Relaxed structures from a DFT study of these cases:
- the etch step (*Si)2(*SiF)CF + F2(g) → (*Si)(*SiF)CF2 + *SiF (F2 breaking the C-Si back bond; C in place of the reacting Si atom) on Si(100)-(2×1), with one F on each dimer atom
- the etch step F2(g) → F (on a further Si and a further Si) + F (on the site's neighbour Si), with the surface's Si-Si parted (the first reaction of F2 near the C-Si back bond of (*Si)2(*SiF)CF; C in place of the reacting Si atom) on Si(100)-(2×1), with one F on each dimer atom

They can include metastable forms, forms that only their symmetry keeps from distorting, and reference structures, such as a clean host or a free molecule. Many lattices were held, and may come from another functional. Learned potentials proposed many of the starting structures, and made any amorphous part.

A slab (1 C, 10 F, 16 H and 55 Si atoms), relaxed in r2SCAN+rVV10 with the first 32 atoms held:
82
Lattice="10.8715 0 0 0 10.8715 0 0 0 25" pbc="T T F"
H 0.806 0.806 6.004
H 6.24 0.804 6
H 1.912 1.912 6.004
H 7.35 1.914 6
H 3.523 3.523 6.004
H 8.957 3.522 6
H 4.63 4.63 6.004
H 10.068 4.632 6
H 0.804 6.24 6
H 6.241 6.241 6.004
H 1.914 7.35 6
H 7.348 7.348 6.004
H 3.522 8.957 6
H 8.959 8.959 6.004
H 4.632 10.068 6
H 10.066 10.066 6.004
Si 0 0 6.927
Si 5.436 0 6.927
Si 2.718 2.718 6.927
Si 8.154 2.718 6.927
Si 0 5.436 6.927
Si 5.436 5.436 6.927
Si 2.718 8.154 6.927
Si 8.154 8.154 6.927
Si 4.077 1.359 8.286
Si 9.513 1.359 8.286
Si 1.359 4.077 8.286
Si 6.795 4.077 8.286
Si 4.077 6.795 8.286
Si 9.513 6.795 8.286
Si 1.359 9.513 8.286
Si 6.795 9.513 8.286
Si 8.139 0.016 9.645
Si 5.471 2.683 9.626
Si 10.837 2.743 9.643
Si 2.694 5.461 9.635
Si 0.011 8.144 9.641
Si 5.406 8.19 9.642
Si 8.188 5.413 9.65
Si 2.741 10.836 9.651
Si 1.335 1.343 10.905
Si 4.091 4.065 10.879
Si 6.806 6.82 10.899
Si 9.512 9.519 10.948
Si 6.802 1.353 11.071
Si 9.527 4.081 11.109
Si 1.352 6.809 11.057
Si 4.07 9.499 11.113
Si 2.717 2.702 12.176
Si 5.452 5.439 12.179
Si 0.006 0.003 12.278
Si 8.144 8.156 12.262
Si 5.436 0.019 12.48
Si 8.137 2.717 12.481
Si 0.057 5.445 12.492
Si 2.708 8.102 12.507
Si 9.61 1.354 13.747
Si 3.994 1.466 13.705
Si 1.644 4.113 13.703
Si 6.69 4.159 13.705
Si 4.048 6.517 13.71
Si 9.456 6.847 13.725
Si 6.806 9.423 13.743
Si 1.307 9.565 13.762
C 3.24 4.92 14.566
Si 4.663 3.493 14.747
Si 2.227 0.529 14.931
Si 0.601 2.32 14.927
Si 7.638 5.928 14.914
Si 5.853 7.556 14.921
Si 10.339 8.664 14.93
Si 8.645 10.387 14.929
F 2.887 5.269 15.89
F 4.809 3.344 16.329
F 2.65 0.168 16.434
F 0.194 2.697 16.43
F 8.028 5.52 16.415
F 5.509 7.966 16.431
F 8.271 10.774 16.44
F 10.657 8.26 16.452
F 2.033 8.34 17.409
F 3.291 8.528 18.001

A slab (1 C, 10 F, 16 H and 55 Si atoms), relaxed in r2SCAN+rVV10 with the first 32 atoms held:
82
Lattice="10.8715 0 0 0 10.8715 0 0 0 25" pbc="T T F"
H 0.806 0.806 6.004
H 6.24 0.804 6
H 1.912 1.912 6.004
H 7.35 1.914 6
H 3.523 3.523 6.004
H 8.957 3.522 6
H 4.63 4.63 6.004
H 10.068 4.632 6
H 0.804 6.24 6
H 6.241 6.241 6.004
H 1.914 7.35 6
H 7.348 7.348 6.004
H 3.522 8.957 6
H 8.959 8.959 6.004
H 4.632 10.068 6
H 10.066 10.066 6.004
Si 0 0 6.927
Si 5.436 0 6.927
Si 2.718 2.718 6.927
Si 8.154 2.718 6.927
Si 0 5.436 6.927
Si 5.436 5.436 6.927
Si 2.718 8.154 6.927
Si 8.154 8.154 6.927
Si 4.077 1.359 8.286
Si 9.513 1.359 8.286
Si 1.359 4.077 8.286
Si 6.795 4.077 8.286
Si 4.077 6.795 8.286
Si 9.513 6.795 8.286
Si 1.359 9.513 8.286
Si 6.795 9.513 8.286
Si 8.138 0.016 9.643
Si 5.47 2.685 9.626
Si 10.837 2.741 9.644
Si 8.187 5.413 9.649
Si 2.695 5.461 9.635
Si 0.014 8.143 9.641
Si 5.403 8.191 9.642
Si 2.739 10.837 9.651
Si 1.334 1.34 10.909
Si 4.09 4.067 10.881
Si 6.802 6.818 10.896
Si 9.513 9.519 10.943
Si 6.8 1.351 11.067
Si 9.527 4.083 11.106
Si 1.358 6.811 11.059
Si 4.062 9.498 11.115
Si 2.717 2.701 12.176
Si 5.448 5.444 12.183
Si 8.146 8.154 12.251
Si 0.002 10.87 12.283
Si 5.428 0.021 12.474
Si 8.136 2.716 12.472
Si 0.062 5.446 12.486
Si 2.705 8.105 12.522
Si 9.606 1.36 13.743
Si 3.988 1.462 13.709
Si 1.646 4.115 13.7
Si 6.688 4.151 13.696
Si 4.053 6.522 13.729
Si 9.461 6.848 13.712
Si 6.804 9.425 13.723
Si 1.292 9.562 13.781
C 3.242 4.917 14.57
Si 4.664 3.489 14.747
Si 2.216 0.531 14.937
Si 0.595 2.328 14.924
Si 7.655 5.912 14.894
Si 5.893 7.55 14.911
Si 10.302 8.674 14.931
Si 8.623 10.4 14.914
F 2.882 5.25 15.897
F 4.818 3.344 16.329
F 2.635 0.174 16.443
F 0.18 2.717 16.422
F 8.044 5.505 16.395
F 5.665 7.958 16.449
F 8.231 10.774 16.424
F 10.526 8.284 16.476
F 1.957 8.084 16.782
F 3.37 8.086 16.765

A slab (1 C, 10 F, 16 H and 55 Si atoms), relaxed in r2SCAN+rVV10 with the first 32 atoms held:
82
Lattice="10.8715 0 0 0 10.8715 0 0 0 25" pbc="T T F"
H 0.806 0.806 6.004
H 6.24 0.804 6
H 1.912 1.912 6.004
H 7.35 1.914 6
H 3.523 3.523 6.004
H 8.957 3.522 6
H 4.63 4.63 6.004
H 10.068 4.632 6
H 0.804 6.24 6
H 6.241 6.241 6.004
H 1.914 7.35 6
H 7.348 7.348 6.004
H 3.522 8.957 6
H 8.959 8.959 6.004
H 4.632 10.068 6
H 10.066 10.066 6.004
Si 0 0 6.927
Si 5.436 0 6.927
Si 2.718 2.718 6.927
Si 8.154 2.718 6.927
Si 0 5.436 6.927
Si 5.436 5.436 6.927
Si 2.718 8.154 6.927
Si 8.154 8.154 6.927
Si 4.077 1.359 8.286
Si 9.513 1.359 8.286
Si 1.359 4.077 8.286
Si 6.795 4.077 8.286
Si 4.077 6.795 8.286
Si 9.513 6.795 8.286
Si 1.359 9.513 8.286
Si 6.795 9.513 8.286
Si 8.135 0.021 9.636
Si 5.46 2.703 9.639
Si 10.835 2.746 9.646
Si 2.702 5.451 9.636
Si 0.017 8.137 9.633
Si 5.426 8.172 9.632
Si 2.738 10.837 9.639
Si 8.172 5.421 9.668
Si 1.334 1.337 10.904
Si 4.11 4.106 10.921
Si 6.743 6.77 10.945
Si 9.488 9.491 10.922
Si 1.367 6.815 11.045
Si 6.814 1.365 11.061
Si 9.534 4.09 11.12
Si 4.087 9.503 11.063
Si 2.719 2.704 12.162
Si 8.113 8.146 12.238
Si 5.305 5.55 12.329
Si 10.819 10.866 12.257
Si 5.443 0.012 12.437
Si 8.134 2.73 12.492
Si 0.099 5.445 12.5
Si 2.794 8.066 12.454
Si 1.546 9.739 13.537
Si 4.072 1.507 13.653
Si 1.664 4.089 13.72
Si 6.67 4.188 13.669
Si 9.4 6.798 13.68
Si 6.761 9.395 13.714
Si 9.611 1.344 13.76
Si 3.828 6.645 14.125
C 3.236 4.811 14.671
Si 4.714 3.485 14.754
Si 2.335 0.609 14.889
Si 0.619 2.309 14.931
Si 7.605 5.908 14.915
F 0.657 8.924 14.935
Si 8.495 10.456 14.934
Si 5.861 7.566 14.993
Si 9.864 8.506 15.183
F 2.855 7.361 15.273
F 2.818 4.904 16.025
F 4.903 3.225 16.319
F 2.686 0.068 16.354
F 8.038 0.071 16.391
F 0.205 2.642 16.441
F 8.092 5.483 16.383
F 5.725 8.078 16.511
F 9.962 8.087 16.704

A slab (1 C, 10 F, 16 H and 55 Si atoms), relaxed in r2SCAN+rVV10 with the first 32 atoms held:
82
Lattice="10.8715 0 0 0 10.8715 0 0 0 25" pbc="T T F"
H 0.806 0.806 6.004
H 6.24 0.804 6
H 1.912 1.912 6.004
H 7.35 1.914 6
H 3.523 3.523 6.004
H 8.957 3.522 6
H 4.63 4.63 6.004
H 10.068 4.632 6
H 0.804 6.24 6
H 6.241 6.241 6.004
H 1.914 7.35 6
H 7.348 7.348 6.004
H 3.522 8.957 6
H 8.959 8.959 6.004
H 4.632 10.068 6
H 10.066 10.066 6.004
Si 0 0 6.927
Si 5.436 0 6.927
Si 2.718 2.718 6.927
Si 8.154 2.718 6.927
Si 0 5.436 6.927
Si 5.436 5.436 6.927
Si 2.718 8.154 6.927
Si 8.154 8.154 6.927
Si 4.077 1.359 8.286
Si 9.513 1.359 8.286
Si 1.359 4.077 8.286
Si 6.795 4.077 8.286
Si 4.077 6.795 8.286
Si 9.513 6.795 8.286
Si 1.359 9.513 8.286
Si 6.795 9.513 8.286
Si 8.138 0.015 9.643
Si 5.469 2.684 9.626
Si 10.834 2.751 9.643
Si 2.693 5.458 9.635
Si 0.011 8.14 9.641
Si 5.412 8.187 9.643
Si 2.741 10.838 9.649
Si 8.188 5.415 9.652
Si 1.336 1.352 10.897
Si 4.087 4.065 10.882
Si 6.814 6.821 10.909
Si 9.506 9.51 10.945
Si 6.805 1.356 11.067
Si 9.528 4.092 11.115
Si 1.343 6.797 11.059
Si 4.071 9.498 11.106
Si 2.71 2.706 12.184
Si 5.454 5.437 12.178
Si -0.001 0.009 12.251
Si 8.156 8.148 12.285
Si 5.44 0.018 12.47
Si 8.134 2.727 12.476
Si 0.051 5.449 12.521
Si 2.708 8.091 12.487
Si 9.605 1.354 13.724
Si 4.005 1.466 13.694
Si 1.633 4.103 13.732
Si 6.693 4.167 13.712
Si 4.041 6.51 13.703
Si 6.798 9.422 13.742
Si 1.308 9.566 13.712
Si 9.467 6.86 13.783
C 3.24 4.913 14.572
Si 4.667 3.489 14.747
Si 2.245 0.499 14.893
Si 0.609 2.263 14.915
Si 7.625 5.938 14.939
Si 5.831 7.562 14.924
Si 10.353 8.726 14.931
Si 8.629 10.407 14.914
F 2.908 5.27 15.9
F 4.808 3.333 16.33
F 2.652 0.111 16.395
F 7.982 5.52 16.445
F 5.442 7.978 16.422
F 8.255 10.797 16.424
F 0.201 2.491 16.454
F 10.74 8.505 16.477
F 0.064 4.79 16.795
F 0.056 6.203 16.815

A slab (1 C, 10 F, 16 H and 55 Si atoms), relaxed in r2SCAN+rVV10 with the first 32 atoms held:
82
Lattice="10.8715 0 0 0 10.8715 0 0 0 25" pbc="T T F"
H 0.806 0.806 6.004
H 6.24 0.804 6
H 1.912 1.912 6.004
H 7.35 1.914 6
H 3.523 3.523 6.004
H 8.957 3.522 6
H 4.63 4.63 6.004
H 10.068 4.632 6
H 0.804 6.24 6
H 6.241 6.241 6.004
H 1.914 7.35 6
H 7.348 7.348 6.004
H 3.522 8.957 6
H 8.959 8.959 6.004
H 4.632 10.068 6
H 10.066 10.066 6.004
Si 0 0 6.927
Si 5.436 0 6.927
Si 2.718 2.718 6.927
Si 8.154 2.718 6.927
Si 0 5.436 6.927
Si 5.436 5.436 6.927
Si 2.718 8.154 6.927
Si 8.154 8.154 6.927
Si 4.077 1.359 8.286
Si 9.513 1.359 8.286
Si 1.359 4.077 8.286
Si 6.795 4.077 8.286
Si 4.077 6.795 8.286
Si 9.513 6.795 8.286
Si 1.359 9.513 8.286
Si 6.795 9.513 8.286
Si 8.137 0.016 9.645
Si 5.471 2.682 9.625
Si 10.835 2.747 9.642
Si 2.693 5.46 9.635
Si 0.009 8.143 9.641
Si 5.41 8.188 9.643
Si 2.741 10.837 9.65
Si 8.188 5.413 9.651
Si 1.334 1.347 10.899
Si 4.09 4.064 10.878
Si 6.81 6.82 10.904
Si 9.506 9.514 10.947
Si 6.802 1.354 11.071
Si 9.525 4.083 11.113
Si 1.346 6.805 11.057
Si 4.073 9.5 11.109
Si 2.715 2.702 12.175
Si 5.453 5.437 12.176
Si 10.869 0.01 12.264
Si 8.15 8.15 12.276
Si 5.439 0.019 12.481
Si 8.134 2.719 12.484
Si 0.05 5.448 12.503
Si 2.708 8.1 12.493
Si 9.605 1.351 13.745
Si 3.994 1.466 13.703
Si 1.638 4.11 13.703
Si 6.689 4.164 13.71
Si 4.042 6.514 13.701
Si 6.805 9.421 13.748
Si 1.307 9.573 13.729
Si 9.459 6.849 13.757
C 3.234 4.918 14.561
Si 4.659 3.494 14.746
Si 2.225 0.522 14.917
Si 0.599 2.311 14.919
Si 7.626 5.933 14.933
Si 5.834 7.559 14.923
Si 10.364 8.68 14.931
Si 8.647 10.381 14.934
F 2.881 5.27 15.885
F 4.798 3.346 16.329
F 2.633 0.137 16.419
F 0.188 2.668 16.426
F 7.99 5.514 16.437
F 5.446 7.972 16.422
F 10.765 8.337 16.449
F 8.266 10.756 16.446
F 10.702 6.062 17.448
F 10.529 4.851 18.138

A slab (1 C, 10 F, 16 H and 55 Si atoms), relaxed in r2SCAN+rVV10 with the first 32 atoms held:
82
Lattice="10.8715 0 0 0 10.8715 0 0 0 22.5" pbc="T T F"
H 0.806 0.806 6.004
H 6.24 0.804 6
H 1.912 1.912 6.004
H 7.35 1.914 6
H 3.523 3.523 6.004
H 8.957 3.522 6
H 4.63 4.63 6.004
H 10.068 4.632 6
H 0.804 6.24 6
H 6.241 6.241 6.004
H 1.914 7.35 6
H 7.348 7.348 6.004
H 3.522 8.957 6
H 8.959 8.959 6.004
H 4.632 10.068 6
H 10.066 10.066 6.004
Si 0 0 6.927
Si 5.436 0 6.927
Si 2.718 2.718 6.927
Si 8.154 2.718 6.927
Si 0 5.436 6.927
Si 5.436 5.436 6.927
Si 2.718 8.154 6.927
Si 8.154 8.154 6.927
Si 4.077 1.359 8.286
Si 9.513 1.359 8.286
Si 1.359 4.077 8.286
Si 6.795 4.077 8.286
Si 4.077 6.795 8.286
Si 9.513 6.795 8.286
Si 1.359 9.513 8.286
Si 6.795 9.513 8.286
Si 2.714 0.026 9.61
Si 8.133 0.016 9.641
Si 5.45 2.7 9.642
Si 2.694 5.446 9.641
Si 0.024 8.112 9.646
Si 5.429 8.163 9.619
Si 10.838 2.75 9.659
Si 8.202 5.403 9.671
Si 1.34 1.374 10.942
Si 4.052 4.057 10.935
Si 6.791 6.782 10.927
Si 9.505 9.489 10.914
Si 4.104 9.582 10.949
Si 6.804 1.376 11.062
Si 1.364 6.767 11.084
Si 9.563 4.088 11.162
Si 10.831 0.002 12.232
Si 5.379 5.452 12.245
Si 2.735 2.675 12.295
Si 8.184 8.098 12.25
Si 2.715 8.287 12.279
Si 5.465 10.833 12.409
Si 8.101 2.747 12.497
Si 0.143 5.378 12.628
Si 4.117 6.955 13.55
Si 1.249 9.513 13.649
Si 3.988 1.253 13.69
Si 9.516 1.282 13.706
Si 6.863 9.414 13.681
Si 6.604 4.145 13.757
Si 9.441 6.774 13.757
Si 1.608 3.871 13.98
F 2.879 6.23 14.319
Si 2.158 0.367 14.909
Si 4.863 3.018 14.935
Si 5.897 7.672 14.928
Si 10.344 8.61 14.901
Si 8.644 10.333 14.904
Si 0.451 2.073 14.962
Si 7.577 5.925 14.956
C 3.12 3.858 15.417
F 3.278 4.919 16.241
F 2.674 2.843 16.3
F 5.465 2.62 16.361
F 5.476 8.107 16.409
F 10.785 8.275 16.405
F 8.235 10.707 16.408
F 2.594 10.785 16.381
F 10.832 2.386 16.456
F 7.955 5.547 16.466
